Relaxed crystal structures

SrCuGa (P213), relaxed in r2SCAN+rVV10:
{"group": "P2_13", "cell": {"a": 6.533}, "sites": [["Sr", "4a", 0.1106, 0.1106, 0.1106], ["Cu", "4a", 0.8354, 0.8354, 0.8354], ["Ga", "4a", 0.4105, 0.4105, 0.4105]]}

BaAuGa (P213), relaxed in r2SCAN+rVV10:
{"group": "P2_13", "cell": {"a": 6.928}, "sites": [["Ba", "4a", 0.1135, 0.1135, 0.1135], ["Au", "4a", 0.8357, 0.8357, 0.8357], ["Ga", "4a", 0.4123, 0.4123, 0.4123]]}

MgAuIn (F-43m), relaxed in r2SCAN+rVV10:
{"group": "F-43m", "cell": {"a": 6.423}, "sites": [["Mg", "4a", 0, 0, 0], ["Au", "4c", 0.25, 0.25, 0.25], ["In", "4b", 0.5, 0.5, 0.5]]}

MgAuIn (P-62m), relaxed in r2SCAN+rVV10:
{"group": "P-62m", "cell": {"a": 7.716, "c": 3.472}, "sites": [["Mg", "3g", 0.6166, 0, 0.5], ["In", "3f", 0.2848, 0, 0], ["Au", "2c", "1/3", "2/3", 0], ["Au", "1b", 0, 0, 0.5]]}

MgAuIn (F-43m), relaxed in r2SCAN:
{"group": "F-43m", "cell": {"a": 6.452}, "sites": [["Mg", "4a", 0, 0, 0], ["Au", "4c", 0.25, 0.25, 0.25], ["In", "4b", 0.5, 0.5, 0.5]]}

MgAuGa (P-62m), relaxed in r2SCAN+rVV10:
{"group": "P-62m", "cell": {"a": 7.348, "c": 3.358}, "sites": [["Mg", "3f", 0.3821, 0, 0], ["Au", "1a", 0, 0, 0], ["Au", "2d", "1/3", "2/3", 0.5], ["Ga", "3g", 0.7172, 0, 0.5]]}

SrAuGa (Imm2), relaxed in r2SCAN+rVV10:
{"group": "Imm2", "cell": {"a": 4.592, "b": 7.746, "c": 7.891}, "sites": [["Sr", "2a", 0, 0, 0], ["Sr", "2b", 0, 0.5, 0.0929], ["Au", "4d", 0, 0.2135, 0.3859], ["Ga", "4d", 0, 0.3191, 0.7163]]}

SrAuGa (P213), relaxed in r2SCAN+rVV10:
{"group": "P2_13", "cell": {"a": 6.759}, "sites": [["Sr", "4a", 0.1158, 0.1158, 0.1158], ["Au", "4a", 0.8272, 0.8272, 0.8272], ["Ga", "4a", 0.4219, 0.4219, 0.4219]]}

MgCuIn (F-43m), relaxed in r2SCAN+rVV10:
{"group": "F-43m", "cell": {"a": 6.186}, "sites": [["Mg", "4a", 0, 0, 0], ["Cu", "4c", 0.25, 0.25, 0.25], ["In", "4b", 0.5, 0.5, 0.5]]}

SrAuGa (Pnma), relaxed in r2SCAN+rVV10:
{"group": "Pnma", "cell": {"a": 7.614, "b": 4.692, "c": 7.77}, "sites": [["Sr", "4c", 0.0085, 0.25, 0.1938], ["Au", "4c", 0.3024, 0.25, 0.9041], ["Ga", "4c", 0.1725, 0.25, 0.579]]}
